Relaxed crystal structures

RbYMnTe3 (Cmcm), relaxed in r2SCAN+rVV10:
{"group": "Cmcm", "cell": {"a": 4.417, "b": 15.946, "c": 11.672}, "sites": [["Rb", "4c", 0, 0.2535, 0.25], ["Y", "4a", 0, 0, 0], ["Mn", "4c", 0, 0.5386, 0.25], ["Te", "4c", 0, 0.9355, 0.25], ["Te", "8f", 0, 0.3706, 0.556]]}

Rb2MnTe2 (Ibam), relaxed in r2SCAN+rVV10:
{"group": "Ibam", "cell": {"a": 7.629, "b": 14.611, "c": 6.951}, "sites": [["Rb", "8j", 0.1729, 0.3557, 0], ["Mn", "4a", 0, 0, 0.25], ["Te", "8j", 0.1921, 0.105, 0]]}

RbFe2Te3 (Cmcm), relaxed in r2SCAN+rVV10:
{"group": "Cmcm", "cell": {"a": 9.967, "b": 12.553, "c": 6.017}, "sites": [["Rb", "4c", 0.5, 0.1576, 0.25], ["Fe", "8e", 0.3636, 0.5, 0], ["Te", "4c", 0.5, 0.6305, 0.25], ["Te", "8g", 0.222, 0.381, 0.25]]}

RbFeTe2 (I-4m2), relaxed in r2SCAN+rVV10:
{"group": "I-4m2", "cell": {"a": 4.259, "c": 14.525}, "sites": [["Rb", "2a", 0, 0, 0], ["Fe", "2c", 0, 0.5, 0.25], ["Te", "4e", 0, 0, 0.3488]]}

RbFeTe2 (I-4m2), relaxed in HSE06:
{"group": "I-4m2", "cell": {"a": 4.29, "c": 14.953}, "sites": [["Rb", "2a", 0, 0, 0], ["Fe", "2c", 0, 0.5, 0.25], ["Te", "4e", 0, 0, 0.3481]]}

RbFeTe2 (C2/c), relaxed in r2SCAN+rVV10:
{"group": "C2/c", "cell": {"a": 7.814, "b": 12.744, "c": 6.095, "beta": 113.52}, "sites": [["Rb", "4e", 0, 0.3648, 0.25], ["Fe", "4e", 0, 0.9972, 0.25], ["Te", "8f", 0.2001, 0.1155, 0.1061]]}

RbFeTe2 (C2/m), relaxed in r2SCAN+rVV10:
{"group": "C2/m", "cell": {"a": 13.738, "b": 5.968, "c": 7.687, "beta": 119.36}, "sites": [["Rb", "4i", 0.174, 0, 0.6236], ["Fe", "4g", 0, 0.2483, 0], ["Te", "4i", 0.0269, 0.5, 0.2885], ["Te", "4i", 0.1717, 0, 0.1058]]}

RbFeTe2 (Cccm), relaxed in r2SCAN+rVV10:
{"group": "Cccm", "cell": {"a": 6.303, "b": 13.887, "c": 6.146}, "sites": [["Rb", "4f", 0.25, 0.75, 0], ["Fe", "4a", 0, 0, 0.25], ["Te", "8l", 0.2426, 0.098, 0]]}

RbFeTe2 (F222), relaxed in r2SCAN+rVV10:
{"group": "F222", "cell": {"a": 6.214, "b": 14.168, "c": 18.238}, "sites": [["Rb", "4c", 0.25, 0.25, 0.25], ["Rb", "8h", 0.25, 0.25, 0.9165], ["Fe", "4a", 0, 0, 0], ["Fe", "8g", 0, 0, 0.1676], ["Te", "16k", 0.2412, 0.0983, 0.0843], ["Te", "8i", 0.25, 0.9011, 0.25]]}

RbCoTe2 (P-1), relaxed in r2SCAN+rVV10:
{"group": "P-1", "cell": {"a": 5.487, "b": 6.532, "c": 7.888, "alpha": 107.3, "beta": 99.86, "gamma": 101.78}, "sites": [["Rb", "2i", 0.1929, 0.3257, 0.1059], ["Co", "2i", 0.2114, 0.9752, 0.4706], ["Te", "2i", 0.1498, 0.3826, 0.5918], ["Te", "2i", 0.4588, 0.9215, 0.2216]]}

RbMnTe2 (I-4m2), relaxed in r2SCAN+rVV10:
{"group": "I-4m2", "cell": {"a": 4.304, "c": 14.897}, "sites": [["Rb", "2a", 0, 0, 0], ["Mn", "2c", 0, 0.5, 0.25], ["Te", "4e", 0, 0, 0.3542]]}

RbLiMnTe2 (I-4m2), relaxed in r2SCAN+rVV10:
{"group": "I-4m2", "cell": {"a": 4.482, "c": 14.975}, "sites": [["Rb", "2a", 0, 0, 0], ["Mn", "2c", 0, 0.5, 0.25], ["Li", "2d", 0, 0.5, 0.75], ["Te", "4e", 0, 0, 0.3563]]}

CsRbFe2Te4 (Cm), relaxed in r2SCAN+rVV10:
{"group": "Cm", "cell": {"a": 13.762, "b": 5.997, "c": 7.796, "beta": 118.39}, "sites": [["Rb", "2a", 0.174, 0, 0.628], ["Cs", "2a", 0.8318, 0, 0.3787], ["Fe", "4b", -0.0045, 0.2488, 0.0023], ["Te", "2a", 0.0184, 0.5, 0.2847], ["Te", "2a", 0.9767, 0.5, 0.7246], ["Te", "2a", 0.1649, 0, 0.1053], ["Te", "2a", 0.8248, 0, 0.8872]]}

CsRbFe2Te4 (C2), relaxed in r2SCAN+rVV10:
{"group": "C2", "cell": {"a": 7.912, "b": 12.997, "c": 6.138, "beta": 113.08}, "sites": [["Rb", "2a", 0, 0.365, 0], ["Cs", "2b", 0, 0.6384, 0.5], ["Fe", "2a", 0, 0.9961, 0], ["Fe", "2b", 0, 0, 0.5], ["Te", "4c", 0.1927, 0.1126, 0.8498], ["Te", "4c", 0.8003, 0.8865, 0.6468]]}

CsRbFe2Te4 (P2/c), relaxed in r2SCAN+rVV10:
{"group": "P2/n", "cell": {"a": 7.905, "b": 12.985, "c": 6.144, "beta": 113.16}, "sites": [["Rb", "2f", 0.75, 0.1137, 0.25], ["Cs", "2e", 0.75, 0.3885, 0.75], ["Fe", "2f", 0.75, 0.7548, 0.25], ["Fe", "2e", 0.75, 0.7589, 0.75], ["Te", "4g", 0.9482, 0.8691, 0.1037], ["Te", "4g", 0.5548, 0.6433, 0.8994]]}
